Relaxed point defects in Hf7Cu4S16 (R-3m)

Each is one defect in a periodic cell, named by the atoms that it adds and removes. Nearby atoms may have rearranged, and its site needn't be the most stable one. Unless it was free, the lattice is the bulk crystal's, which may come from another functional.

One S vacancy (Cu12Hf21S47), relaxed in r2SCAN+rVV10:
80
Lattice="-3.6648 -2.1159 -11.8281 0 12.6953 0 10.9945 31.7382 0" pbc="T T T"
Cu 0.12 8.374 -11.113
Cu 3.804 27.45 -11.121
Cu 7.41 33.805 -11.091
S -1.851 9.364 -10.45
S 1.96 15.959 -10.451
S 5.506 34.909 -10.367
S -1.669 3.096 -10.315
S -0.007 12.699 -10.254
S 0.035 18.927 -10.331
S 3.733 19.028 -10.309
S 1.939 22.233 -10.339
S 3.708 25.297 -10.335
S 5.617 28.588 -10.33
S 7.478 31.631 -10.316
S 7.378 38.032 -10.304
Hf -1.774 11.266 -9.022
Hf 0.348 14.946 -9.023
Hf -1.821 5.227 -8.764
Hf 1.844 11.631 -8.802
Hf 1.944 18.065 -8.75
Hf 3.755 21.095 -8.783
Hf 5.597 24.283 -8.778
Hf 5.55 30.702 -8.766
Hf 7.318 40.058 -8.745
S 0.092 16.851 -7.452
S 1.908 20.115 -7.45
S 7.44 29.581 -7.456
S 5.579 32.767 -7.478
S 7.396 35.914 -7.473
S -1.849 7.303 -7.443
Cu -0.016 8.528 -7.352
S -0.005 10.731 -7.41
S 1.706 13.687 -7.415
S 3.742 16.996 -7.444
S 3.68 23.263 -7.392
S 5.527 26.373 -7.443
Cu 3.61 27.491 -7.348
Cu 5.563 22.177 -6.618
Cu 0.049 8.428 -4.559
Cu 3.728 14.768 -4.554
S 7.374 31.625 -4.45
S 0.05 6.239 -4.427
S 1.944 9.53 -4.424
S 0.048 12.675 -4.437
S 1.834 15.87 -4.421
S 3.705 19.026 -4.442
S 5.528 22.201 -4.355
S 3.714 25.271 -4.442
S 7.366 25.365 -4.437
S 5.611 28.582 -4.435
Cu 7.439 33.803 -4.365
S 9.3 34.932 -4.449
S 9.154 41.271 -4.43
Hf 1.907 11.601 -3.086
Hf 0.057 14.821 -3.091
Hf 1.857 17.932 -3.093
Hf 3.664 21.138 -3.06
Hf 5.518 24.353 -3.054
Hf 7.381 27.519 -3.099
Hf 5.565 30.639 -3.096
Hf 9.179 30.642 -3.104
Hf 9.238 36.987 -3.091
S 0.045 4.207 -1.556
S 3.715 23.245 -1.565
S 7.379 29.601 -1.573
S 1.895 7.348 -1.498
S 0.04 10.613 -1.515
S 1.823 13.687 -1.506
S 3.716 16.97 -1.509
S 5.484 20.053 -1.506
S 7.367 23.326 -1.508
S 5.59 26.414 -1.493
S 9.245 32.758 -1.509
S 9.144 39.087 -1.516
Cu 0.014 8.446 -0.771
Cu 7.359 33.85 -0.783
Cu 3.692 14.798 -0.749
Hf -0.012 12.667 -0.086
Hf 3.686 19.059 -0.08
Hf 7.383 25.37 -0.022
